Relaxed structures from a DFT study of pyridine adsorbed on α-quartz SiO2(0001) with 9.7 geminal silanols per nm²

They can include metastable forms and reference structures, such as a clean host or a free molecule. Learned potentials proposed many of the starting structures, and made any amorphous part.

A slab (C5H33NO84Si35), relaxed in r2SCAN+rVV10 with the first 56 atoms held:
158
Lattice="12.8783 0 0 -6.4392 11.153 0 0 0 30" pbc="T T F"
O 4.898 0.035 5
H 0.004 0.703 5.009
O 0.299 1.628 5
H 8.283 2.296 5.009
O 8.578 3.221 5
H 3.683 3.89 5.009
O 3.978 4.815 5
H -0.916 5.483 5.009
O -0.621 6.408 5
H 7.363 7.076 5.009
O 7.658 8.001 5
H 2.764 8.669 5.009
O 3.058 9.595 5
H -1.836 10.263 5.009
H 6.634 0.006 5.192
H 2.035 1.599 5.192
H 10.314 3.192 5.192
H 5.714 4.786 5.192
H 1.115 6.379 5.192
H -3.485 7.972 5.192
H 4.794 9.565 5.192
O 7.541 0.274 5.441
O 2.942 1.867 5.441
O -1.658 3.46 5.441
O 6.621 5.053 5.441
O 2.022 6.647 5.441
O -2.578 8.24 5.441
O 5.701 9.833 5.441
Si 4.106 0.968 6.098
Si -0.493 2.562 6.098
Si 7.786 4.155 6.098
Si 3.187 5.748 6.098
Si -1.413 7.341 6.098
Si 6.866 8.935 6.098
Si 2.267 10.528 6.098
O 9.677 0.513 6.697
O 5.077 2.107 6.697
O 0.478 3.7 6.697
O 8.757 5.293 6.697
O 4.157 6.887 6.697
O -0.442 8.48 6.697
O -5.042 10.073 6.697
O -0.869 1.538 7.291
O 7.41 3.131 7.291
O 2.81 4.724 7.291
O -1.789 6.317 7.291
O 6.49 7.911 7.291
O 1.891 9.504 7.291
O -2.709 11.097 7.291
Si 10.744 0.739 7.89
Si 6.144 2.333 7.89
Si 1.545 3.926 7.89
Si -3.054 5.519 7.89
Si 5.224 7.113 7.89
Si 0.625 8.706 7.89
Si -3.974 10.299 7.89
O 6.618 0.919 8.498
O 2.013 2.504 8.485
O 10.3 4.101 8.488
O 5.693 5.695 8.49
O 1.106 7.291 8.491
O -3.485 8.876 8.465
O 4.773 10.471 8.486
O 10.068 1.572 9.096
O 5.457 3.178 9.092
O 0.877 4.767 9.1
O 9.129 6.348 9.085
O 4.545 7.946 9.097
O -0.057 9.543 9.09
O -4.651 11.128 9.097
Si 1.743 1.47 9.696
Si 10.028 3.066 9.698
Si 5.426 4.669 9.71
Si 0.839 6.261 9.708
Si -3.792 7.847 9.671
Si 4.493 9.44 9.699
Si -0.096 11.031 9.704
O 7.622 8.083 10.3
O 4.882 0.081 10.364
O 0.285 1.668 10.364
O 8.575 3.264 10.373
O 3.998 4.908 10.427
O -0.621 6.476 10.371
O 3.035 9.641 10.363
O 7.478 0.107 10.834
O 2.883 1.709 10.819
O -1.709 3.3 10.82
O 6.583 4.898 10.817
O 1.974 6.502 10.836
O -2.677 8.06 10.817
O 5.623 9.682 10.831
Si 6.943 8.996 11.448
Si 4.179 1.018 11.477
Si -0.415 2.605 11.479
Si 7.873 4.206 11.483
Si 3.269 5.842 11.537
Si -1.356 7.413 11.467
Si 2.329 10.554 11.497
O 9.843 0.484 12.019
O 5.26 2.104 11.98
O 0.667 3.688 11.983
O 8.949 5.293 11.99
O -0.343 8.565 11.951
O -4.863 10.092 11.951
O 4.309 6.941 12.089
O 6.555 8.124 12.744
O 3.728 0.193 12.793
O -0.87 1.772 12.787
O 7.419 3.373 12.793
O 2.797 4.979 12.823
O -1.773 6.57 12.787
O 1.869 9.704 12.79
Si 10.774 0.855 13.293
Si 6.174 2.457 13.27
Si 1.561 4.048 13.287
Si -3.013 5.656 13.275
Si 5.31 7.269 13.331
Si 0.586 8.837 13.256
Si -3.968 10.438 13.259
O 1.19 7.527 13.947
O 6.907 1.218 14.002
O 2.325 2.801 13.99
O -2.27 4.402 13.986
O 6.037 5.961 13.97
O -3.236 9.187 13.979
O 5.095 10.782 14.018
H 5.629 5.077 14.055
H 0.767 6.664 14.098
H 6.507 0.335 14.156
H 1.915 1.929 14.16
H 4.278 3.179 14.222
H 10.2 3.53 14.159
H -3.642 8.315 14.155
H 4.74 9.888 14.234
O 1.543 0.179 14.267
H 8.9 1.579 14.28
O 9.856 1.767 14.3
O 5.236 3.357 14.274
H -0.36 4.671 14.256
O 0.592 4.881 14.308
H 7.984 6.336 14.268
O 8.938 6.536 14.297
H -1.251 9.595 14.275
O -0.296 9.78 14.276
H -5.853 11.141 14.251
O 4.583 8.189 14.443
H 4.045 7.724 15.178
H 4.672 5.335 16.049
N 3.257 6.813 16.271
C 3.695 5.564 16.458
H 1.738 8.164 16.59
C 2.066 7.148 16.774
C 2.96 4.6 17.13
H 3.354 3.598 17.236
C 1.27 6.254 17.473
C 1.721 4.953 17.645
H 0.309 6.571 17.856
H 1.113 4.224 18.167

A slab (C5H33NO84Si35), relaxed in r2SCAN+rVV10 with the first 56 atoms held:
158
Lattice="12.8783 0 0 -6.4392 11.153 0 0 0 30" pbc="T T F"
O 4.898 0.035 5
H 0.004 0.703 5.009
O 0.299 1.628 5
H 8.283 2.296 5.009
O 8.578 3.221 5
H 3.683 3.89 5.009
O 3.978 4.815 5
H -0.916 5.483 5.009
O -0.621 6.408 5
H 7.363 7.076 5.009
O 7.658 8.001 5
H 2.764 8.669 5.009
O 3.058 9.595 5
H -1.836 10.263 5.009
H 6.634 0.006 5.192
H 2.035 1.599 5.192
H 10.314 3.192 5.192
H 5.714 4.786 5.192
H 1.115 6.379 5.192
H -3.485 7.972 5.192
H 4.794 9.565 5.192
O 7.541 0.274 5.441
O 2.942 1.867 5.441
O -1.658 3.46 5.441
O 6.621 5.053 5.441
O 2.022 6.647 5.441
O -2.578 8.24 5.441
O 5.701 9.833 5.441
Si 4.106 0.968 6.098
Si -0.493 2.562 6.098
Si 7.786 4.155 6.098
Si 3.187 5.748 6.098
Si -1.413 7.341 6.098
Si 6.866 8.935 6.098
Si 2.267 10.528 6.098
O 9.677 0.513 6.697
O 5.077 2.107 6.697
O 0.478 3.7 6.697
O 8.757 5.293 6.697
O 4.157 6.887 6.697
O -0.442 8.48 6.697
O -5.042 10.073 6.697
O -0.869 1.538 7.291
O 7.41 3.131 7.291
O 2.81 4.724 7.291
O -1.789 6.317 7.291
O 6.49 7.911 7.291
O 1.891 9.504 7.291
O -2.709 11.097 7.291
Si 10.744 0.739 7.89
Si 6.144 2.333 7.89
Si 1.545 3.926 7.89
Si -3.054 5.519 7.89
Si 5.224 7.113 7.89
Si 0.625 8.706 7.89
Si -3.974 10.299 7.89
O 6.611 0.915 8.491
O 2.026 2.511 8.491
O 10.316 4.096 8.462
O 5.693 5.693 8.488
O 1.099 7.292 8.497
O -3.506 8.876 8.484
O 4.779 10.474 8.487
O 10.048 1.567 9.085
O 5.465 3.167 9.097
O 0.863 4.763 9.09
O 9.147 6.347 9.098
O 4.547 7.946 9.096
O -0.061 9.55 9.093
O -4.642 11.14 9.1
Si 1.76 1.482 9.709
Si 10.007 3.067 9.667
Si 5.413 4.661 9.7
Si 0.825 6.252 9.704
Si -3.777 7.843 9.696
Si 4.508 9.44 9.698
Si -0.095 11.042 9.711
O 8.541 3.307 10.293
O 4.917 0.125 10.43
O 0.301 1.699 10.373
O 3.955 4.861 10.365
O -0.636 6.455 10.364
O 7.644 8.041 10.363
O 3.057 9.639 10.377
O 7.503 0.119 10.817
O 2.896 1.722 10.835
O -1.759 3.281 10.815
O 6.542 4.9 10.835
O 1.96 6.482 10.833
O -2.637 8.083 10.818
O 5.651 9.677 10.817
Si 7.865 4.214 11.446
Si 4.189 1.061 11.539
Si -0.437 2.636 11.466
Si 3.25 5.776 11.498
Si -1.34 7.392 11.477
Si 6.944 8.981 11.477
Si 2.353 10.582 11.484
O 0.571 3.794 11.948
O 9.866 0.517 11.992
O 8.936 5.311 11.952
O 4.326 6.857 12.02
O -0.26 8.48 11.979
O -4.85 10.063 11.979
O 5.232 2.158 12.091
O 7.484 3.333 12.738
O 3.713 0.203 12.826
O -0.855 1.796 12.787
O 2.786 4.928 12.791
O -1.792 6.568 12.793
O 6.489 8.153 12.787
O 1.896 9.751 12.796
Si 10.783 0.881 13.276
Si 6.23 2.495 13.332
Si 1.502 4.06 13.253
Si -3.05 5.661 13.259
Si 5.256 7.233 13.293
Si 0.65 8.836 13.271
Si -3.964 10.426 13.287
O 2.108 2.744 13.93
O 6.94 1.193 13.999
O -2.319 4.412 13.984
O 6.02 6.013 14.022
O 1.383 7.596 14.003
O -3.201 9.182 13.997
O 5.087 10.78 13.986
H 6.537 0.306 14.076
H 1.677 1.887 14.096
H 10.154 3.54 14.158
H 5.673 5.11 14.225
H 7.942 6.368 14.247
H 0.983 6.713 14.158
H -3.608 8.306 14.161
H -1.249 9.551 14.216
H 4.679 9.907 14.158
H -5.891 11.047 14.248
O 1.5 0.104 14.303
H 8.904 1.561 14.277
O 9.857 1.761 14.3
H -0.332 4.815 14.279
O 0.624 4.998 14.28
O 8.9 6.559 14.262
H 3.381 7.959 14.276
O 4.335 8.146 14.298
O -0.292 9.734 14.271
O 5.505 3.438 14.425
H 4.952 2.989 15.165
H 5.308 0.515 16.02
N 4.108 2.173 16.252
C 4.379 0.879 16.446
H 2.789 3.72 16.568
C 2.981 2.671 16.763
C 3.534 0.033 17.146
H -2.651 10.14 17.26
C 2.083 1.902 17.487
C 2.362 0.555 17.675
H 1.18 2.351 17.878
H -4.767 11.075 18.219

A slab (C5H33NO84Si35), relaxed in r2SCAN+rVV10 with the first 56 atoms held:
158
Lattice="12.8783 0 0 -6.4392 11.153 0 0 0 30" pbc="T T F"
O 4.898 0.035 5
H 0.004 0.703 5.009
O 0.299 1.628 5
H 8.283 2.296 5.009
O 8.578 3.221 5
H 3.683 3.89 5.009
O 3.978 4.815 5
H -0.916 5.483 5.009
O -0.621 6.408 5
H 7.363 7.076 5.009
O 7.658 8.001 5
H 2.764 8.669 5.009
O 3.058 9.595 5
H -1.836 10.263 5.009
H 6.634 0.006 5.192
H 2.035 1.599 5.192
H 10.314 3.192 5.192
H 5.714 4.786 5.192
H 1.115 6.379 5.192
H -3.485 7.972 5.192
H 4.794 9.565 5.192
O 7.541 0.274 5.441
O 2.942 1.867 5.441
O -1.658 3.46 5.441
O 6.621 5.053 5.441
O 2.022 6.647 5.441
O -2.578 8.24 5.441
O 5.701 9.833 5.441
Si 4.106 0.968 6.098
Si -0.493 2.562 6.098
Si 7.786 4.155 6.098
Si 3.187 5.748 6.098
Si -1.413 7.341 6.098
Si 6.866 8.935 6.098
Si 2.267 10.528 6.098
O 9.677 0.513 6.697
O 5.077 2.107 6.697
O 0.478 3.7 6.697
O 8.757 5.293 6.697
O 4.157 6.887 6.697
O -0.442 8.48 6.697
O -5.042 10.073 6.697
O -0.869 1.538 7.291
O 7.41 3.131 7.291
O 2.81 4.724 7.291
O -1.789 6.317 7.291
O 6.49 7.911 7.291
O 1.891 9.504 7.291
O -2.709 11.097 7.291
Si 10.744 0.739 7.89
Si 6.144 2.333 7.89
Si 1.545 3.926 7.89
Si -3.054 5.519 7.89
Si 5.224 7.113 7.89
Si 0.625 8.706 7.89
Si -3.974 10.299 7.89
O 6.607 0.913 8.489
O 2.026 2.512 8.493
O 10.326 4.098 8.459
O 5.688 5.69 8.485
O 1.101 7.295 8.505
O -3.507 8.876 8.485
O 4.778 10.473 8.486
O 10.051 1.569 9.085
O 5.465 3.165 9.098
O 0.861 4.765 9.089
O 9.149 6.346 9.099
O 4.545 7.944 9.095
O -0.064 9.551 9.092
O -4.639 11.141 9.1
Si 1.76 1.482 9.71
Si 10.014 3.07 9.664
Si 5.409 4.66 9.698
Si 0.825 6.252 9.71
Si -3.776 7.842 9.697
Si 4.503 9.438 9.695
Si -0.097 11.042 9.71
O 8.546 3.319 10.277
O 4.917 0.126 10.434
O 0.3 1.695 10.373
O 3.952 4.853 10.367
O -0.633 6.462 10.375
O 7.641 8.034 10.359
O 3.05 9.637 10.37
O 7.503 0.124 10.812
O 2.895 1.724 10.839
O -1.754 3.281 10.817
O 6.541 4.906 10.828
O 1.958 6.47 10.844
O -2.638 8.085 10.82
O 5.644 9.67 10.817
Si 7.868 4.224 11.43
Si 4.187 1.062 11.543
Si -0.436 2.63 11.469
Si 3.247 5.76 11.506
Si -1.341 7.399 11.486
Si 6.938 8.973 11.472
Si 2.351 10.585 11.478
O 8.934 5.323 11.941
O 9.871 0.517 11.978
O 0.582 3.773 11.961
O 4.323 6.843 12.027
O -0.268 8.489 11.998
O -4.856 10.058 11.967
O 5.228 2.16 12.098
O 7.492 3.334 12.716
O 3.699 0.206 12.828
O -0.856 1.787 12.788
O 2.792 4.904 12.798
O -1.798 6.57 12.797
O 6.486 8.144 12.784
O 1.9 9.758 12.792
Si 10.779 0.873 13.271
Si 6.253 2.487 13.32
Si 1.491 4.07 13.275
Si -3.056 5.66 13.254
Si 5.253 7.226 13.296
Si 0.653 8.85 13.282
Si -3.971 10.415 13.277
O 6.993 1.188 13.958
O 2.037 2.763 14.027
O -2.329 4.405 13.971
O 6.021 6.007 14.025
O 1.391 7.612 14.012
O -3.212 9.17 13.985
O 5.083 10.769 13.976
H 6.564 0.326 14.137
H 1.605 1.892 14.063
H 10.144 3.533 14.145
H -3.619 8.294 14.149
H 8.89 1.546 14.244
H 5.669 5.113 14.245
H 7.933 6.359 14.244
H 0.99 6.726 14.16
H 4.673 9.898 14.153
H -5.909 11.019 14.231
O 1.481 0.081 14.296
O 9.845 1.745 14.293
H -0.343 4.858 14.272
O 0.609 5.054 14.252
O 8.89 6.55 14.263
H 3.377 7.953 14.28
O 4.333 8.141 14.299
H -1.225 9.576 14.27
O -0.268 9.756 14.292
O 5.533 3.408 14.441
H 5.245 2.909 15.282
H 3.027 1.556 15.82
C 3.838 1.083 16.36
N 4.98 1.774 16.419
H -3.685 10.453 16.838
C -2.745 10.98 16.933
C 6.021 1.236 17.061
H 6.933 1.822 17.067
C -1.661 10.425 17.598
C -0.476 11.145 17.67
H -1.735 9.442 18.046
H 0.396 10.746 18.172

A slab (C5H33NO84Si35), relaxed in r2SCAN+rVV10 with the first 56 atoms held:
158
Lattice="12.8783 0 0 -6.4392 11.153 0 0 0 30" pbc="T T F"
O 4.898 0.035 5
H 0.004 0.703 5.009
O 0.299 1.628 5
H 8.283 2.296 5.009
O 8.578 3.221 5
H 3.683 3.89 5.009
O 3.978 4.815 5
H -0.916 5.483 5.009
O -0.621 6.408 5
H 7.363 7.076 5.009
O 7.658 8.001 5
H 2.764 8.669 5.009
O 3.058 9.595 5
H -1.836 10.263 5.009
H 6.634 0.006 5.192
H 2.035 1.599 5.192
H 10.314 3.192 5.192
H 5.714 4.786 5.192
H 1.115 6.379 5.192
H -3.485 7.972 5.192
H 4.794 9.565 5.192
O 7.541 0.274 5.441
O 2.942 1.867 5.441
O -1.658 3.46 5.441
O 6.621 5.053 5.441
O 2.022 6.647 5.441
O -2.578 8.24 5.441
O 5.701 9.833 5.441
Si 4.106 0.968 6.098
Si -0.493 2.562 6.098
Si 7.786 4.155 6.098
Si 3.187 5.748 6.098
Si -1.413 7.341 6.098
Si 6.866 8.935 6.098
Si 2.267 10.528 6.098
O 9.677 0.513 6.697
O 5.077 2.107 6.697
O 0.478 3.7 6.697
O 8.757 5.293 6.697
O 4.157 6.887 6.697
O -0.442 8.48 6.697
O -5.042 10.073 6.697
O -0.869 1.538 7.291
O 7.41 3.131 7.291
O 2.81 4.724 7.291
O -1.789 6.317 7.291
O 6.49 7.911 7.291
O 1.891 9.504 7.291
O -2.709 11.097 7.291
Si 10.744 0.739 7.89
Si 6.144 2.333 7.89
Si 1.545 3.926 7.89
Si -3.054 5.519 7.89
Si 5.224 7.113 7.89
Si 0.625 8.706 7.89
Si -3.974 10.299 7.89
O 6.608 0.913 8.489
O 2.026 2.512 8.493
O 10.327 4.098 8.459
O 5.688 5.69 8.485
O 1.101 7.295 8.505
O -3.507 8.876 8.485
O 4.778 10.473 8.486
O 10.052 1.569 9.085
O 5.465 3.165 9.098
O 0.861 4.765 9.089
O 9.149 6.346 9.098
O 4.545 7.944 9.095
O -0.064 9.551 9.092
O -4.639 11.141 9.1
Si 1.76 1.482 9.71
Si 10.015 3.071 9.664
Si 5.409 4.66 9.698
Si 0.825 6.252 9.71
Si -3.776 7.842 9.697
Si 4.503 9.438 9.695
Si -0.097 11.042 9.71
O 8.546 3.319 10.277
O 4.917 0.127 10.434
O 0.3 1.694 10.373
O 3.952 4.853 10.367
O -0.633 6.462 10.375
O 7.641 8.034 10.36
O 3.05 9.637 10.37
O 7.503 0.124 10.812
O 2.895 1.724 10.838
O -1.754 3.281 10.817
O 6.541 4.906 10.828
O 1.958 6.469 10.844
O -2.637 8.084 10.82
O 5.644 9.67 10.817
Si 7.869 4.224 11.43
Si 4.188 1.062 11.543
Si -0.436 2.629 11.47
Si 3.247 5.76 11.506
Si -1.34 7.399 11.486
Si 6.938 8.973 11.472
Si 2.352 10.584 11.478
O 8.934 5.323 11.94
O 9.871 0.517 11.978
O 0.583 3.772 11.961
O 4.323 6.843 12.027
O -0.268 8.489 11.998
O -4.856 10.059 11.967
O 5.228 2.161 12.099
O 7.493 3.333 12.715
O 3.7 0.206 12.828
O -0.856 1.787 12.789
O 2.793 4.903 12.798
O -1.798 6.57 12.797
O 6.486 8.145 12.784
O 1.9 9.757 12.792
Si 10.78 0.873 13.271
Si 6.253 2.488 13.319
Si 1.492 4.069 13.276
Si -3.056 5.66 13.254
Si 5.253 7.226 13.296
Si 0.654 8.849 13.282
Si -3.97 10.414 13.277
O 6.993 1.188 13.957
O 2.04 2.762 14.027
O -2.329 4.405 13.971
O 6.022 6.007 14.025
O 1.391 7.611 14.012
O -3.211 9.169 13.983
O 5.083 10.769 13.977
H 6.565 0.326 14.137
H 1.607 1.892 14.066
H 10.144 3.533 14.145
H -3.618 8.294 14.147
H 8.89 1.545 14.245
H 5.671 5.113 14.245
H 7.933 6.359 14.244
H 0.99 6.726 14.16
H 4.673 9.897 14.153
H -5.907 11.019 14.233
O 1.484 0.08 14.298
O 9.845 1.744 14.293
H -0.343 4.857 14.272
O 0.61 5.053 14.252
O 8.891 6.55 14.263
H 3.378 7.952 14.28
O 4.333 8.14 14.299
H -1.224 9.576 14.27
O -0.267 9.756 14.292
O 5.535 3.409 14.441
H 5.257 2.912 15.286
H 3.058 1.537 15.809
C 3.87 1.072 16.354
N 5.003 1.778 16.425
H -3.634 10.428 16.817
C -2.702 10.966 16.921
C 6.045 1.25 17.073
H 6.95 1.848 17.09
C -1.616 10.421 17.592
C 5.999 0.003 17.676
H -1.68 9.435 18.035
H 0.432 10.766 18.183

A slab (C5H33NO84Si35), relaxed in r2SCAN+rVV10 with the first 56 atoms held:
158
Lattice="12.8783 0 0 -6.4392 11.153 0 0 0 30" pbc="T T F"
O 4.898 0.035 5
H 0.004 0.703 5.009
O 0.299 1.628 5
H 8.283 2.296 5.009
O 8.578 3.221 5
H 3.683 3.89 5.009
O 3.978 4.815 5
H -0.916 5.483 5.009
O -0.621 6.408 5
H 7.363 7.076 5.009
O 7.658 8.001 5
H 2.764 8.669 5.009
O 3.058 9.595 5
H -1.836 10.263 5.009
H 6.634 0.006 5.192
H 2.035 1.599 5.192
H 10.314 3.192 5.192
H 5.714 4.786 5.192
H 1.115 6.379 5.192
H -3.485 7.972 5.192
H 4.794 9.565 5.192
O 7.541 0.274 5.441
O 2.942 1.867 5.441
O -1.658 3.46 5.441
O 6.621 5.053 5.441
O 2.022 6.647 5.441
O -2.578 8.24 5.441
O 5.701 9.833 5.441
Si 4.106 0.968 6.098
Si -0.493 2.562 6.098
Si 7.786 4.155 6.098
Si 3.187 5.748 6.098
Si -1.413 7.341 6.098
Si 6.866 8.935 6.098
Si 2.267 10.528 6.098
O 9.677 0.513 6.697
O 5.077 2.107 6.697
O 0.478 3.7 6.697
O 8.757 5.293 6.697
O 4.157 6.887 6.697
O -0.442 8.48 6.697
O -5.042 10.073 6.697
O -0.869 1.538 7.291
O 7.41 3.131 7.291
O 2.81 4.724 7.291
O -1.789 6.317 7.291
O 6.49 7.911 7.291
O 1.891 9.504 7.291
O -2.709 11.097 7.291
Si 10.744 0.739 7.89
Si 6.144 2.333 7.89
Si 1.545 3.926 7.89
Si -3.054 5.519 7.89
Si 5.224 7.113 7.89
Si 0.625 8.706 7.89
Si -3.974 10.299 7.89
O 6.616 0.913 8.486
O 2.015 2.506 8.486
O 10.297 4.099 8.486
O 5.699 5.692 8.481
O 1.096 7.285 8.483
O -3.501 8.88 8.486
O 4.778 10.472 8.486
O 10.065 1.574 9.095
O 5.464 3.168 9.094
O 0.867 4.761 9.096
O 9.147 6.355 9.095
O 4.548 7.947 9.097
O -0.052 9.541 9.096
O -4.653 11.134 9.095
Si 1.748 1.475 9.701
Si 10.028 3.068 9.7
Si 5.426 4.663 9.695
Si 0.828 6.256 9.699
Si -3.768 7.849 9.701
Si 4.509 9.441 9.7
Si -0.09 11.035 9.7
O 4.898 0.087 10.38
O 0.299 1.682 10.385
O 8.576 3.278 10.378
O 3.974 4.876 10.368
O -0.623 6.462 10.377
O 7.659 8.057 10.378
O 3.057 9.646 10.374
O 7.494 0.12 10.817
O 2.895 1.711 10.816
O -1.708 3.305 10.819
O 6.567 4.899 10.816
O 1.972 6.498 10.815
O -2.624 8.087 10.819
O 5.652 9.679 10.818
Si 4.19 1.031 11.487
Si -0.409 2.629 11.49
Si 7.867 4.223 11.483
Si 3.272 5.819 11.478
Si -1.328 7.403 11.489
Si 6.951 8.999 11.485
Si 2.352 10.589 11.483
O 9.867 0.528 11.984
O 5.262 2.126 11.988
O 0.658 3.726 11.99
O 8.929 5.326 11.983
O 4.342 6.914 11.982
O -0.257 8.496 11.995
O -4.859 10.096 11.99
O 3.74 0.205 12.802
O -0.864 1.803 12.805
O 7.419 3.397 12.799
O 2.828 4.989 12.791
O -1.783 6.575 12.8
O 6.501 8.173 12.8
O 1.902 9.766 12.798
Si 10.767 0.89 13.282
Si 6.171 2.487 13.282
Si 1.582 4.079 13.277
Si -3.036 5.671 13.279
Si 5.248 7.269 13.28
Si 0.655 8.857 13.287
Si -3.946 10.447 13.284
O 6.917 1.238 13.993
O 2.339 2.816 13.951
O -2.312 4.411 13.985
O 5.982 6.017 13.994
O 1.403 7.612 14
O -3.201 9.197 13.991
O 5.071 10.799 14.006
H 6.51 0.368 14.18
H 1.908 1.973 14.188
H 10.153 3.544 14.162
H 5.572 5.15 14.181
H 0.997 6.749 14.214
H -3.611 8.329 14.183
H 4.666 9.924 14.179
O 1.565 0.178 14.303
H 8.869 1.574 14.257
O 9.823 1.772 14.289
H 4.287 3.185 14.266
O 5.242 3.377 14.292
O 0.679 4.976 14.298
H 7.969 6.378 14.285
O 8.923 6.571 14.292
H 3.373 7.972 14.292
O 4.326 8.173 14.284
H -1.222 9.561 14.288
O -0.269 9.76 14.291
H -5.831 11.15 14.264
H -0.261 4.744 14.38
H -0.601 1.119 16.304
H 10.595 2.936 16.622
C -0.297 2.1 16.651
H 1.8 1.621 16.819
C -1.235 3.108 16.831
C 1.033 2.375 16.941
C -0.8 4.346 17.289
C 1.363 3.648 17.393
H -1.511 5.154 17.44
H 2.395 3.895 17.626
N 0.474 4.625 17.569
